Relaxed surfaces of BiAuO3 (Pbcm)

Miller indices refer to the conventional cell with roughly a = 4.0 Å, b = 13.1 Å, c = 5.7 Å. A slab's termination, or an adsorbate's site, needn't be the most stable one. Unless it was free, the lattice is the bulk crystal's, which may come from another functional.

A (100) slab (12 Au, 12 Bi and 36 O atoms), relaxed in r2SCAN:
60
Lattice="5.5992 0 0 0 13.0604 0 0 0 24.9722" pbc="T T F"
Bi 4.199 0.854 7.637
Bi 1.4 5.676 7.637
O 0.052 7.483 7.585
O 2.748 7.483 7.585
O 2.851 12.108 7.585
O 5.548 12.108 7.585
O 0 3.265 7.731
O 2.8 3.265 7.731
Au 1.4 8.747 8.281
Au 4.199 10.844 8.281
Au 1.4 2.261 8.703
Au 4.199 4.269 8.703
O 0 9.795 9.235
O 2.8 9.795 9.235
O 2.816 1.037 9.414
O 5.583 1.037 9.414
O 0.016 5.494 9.414
O 2.784 5.494 9.414
Bi 4.199 7.557 9.398
Bi 1.4 12.033 9.398
Bi 4.199 0.984 11.528
Bi 1.4 5.546 11.528
O 0.039 7.476 11.477
O 2.761 7.476 11.477
O 2.839 12.115 11.477
O 5.56 12.115 11.477
O 0 3.265 11.838
O 2.8 3.265 11.838
Au 1.4 8.744 12.179
Au 4.199 10.847 12.179
Au 1.4 2.214 12.793
Au 4.199 4.316 12.793
O 0 9.795 13.134
O 2.8 9.795 13.134
Bi 4.199 7.514 13.444
Bi 1.4 12.077 13.444
O 0.039 0.945 13.495
O 2.761 0.945 13.495
O 2.839 5.585 13.495
O 5.56 5.585 13.495
Bi 4.199 1.027 15.574
Bi 1.4 5.503 15.574
O 2.816 7.567 15.558
O 5.583 7.567 15.558
O 0.016 12.024 15.558
O 2.784 12.024 15.558
O 0 3.265 15.737
O 2.8 3.265 15.737
Au 1.4 8.791 16.27
Au 4.199 10.799 16.27
Au 1.4 2.217 16.691
Au 4.199 4.313 16.691
O 0 9.795 17.241
O 2.8 9.795 17.241
Bi 4.199 7.384 17.335
Bi 1.4 12.207 17.335
O 0.052 0.952 17.387
O 2.748 0.952 17.387
O 2.851 5.578 17.387
O 5.548 5.578 17.387
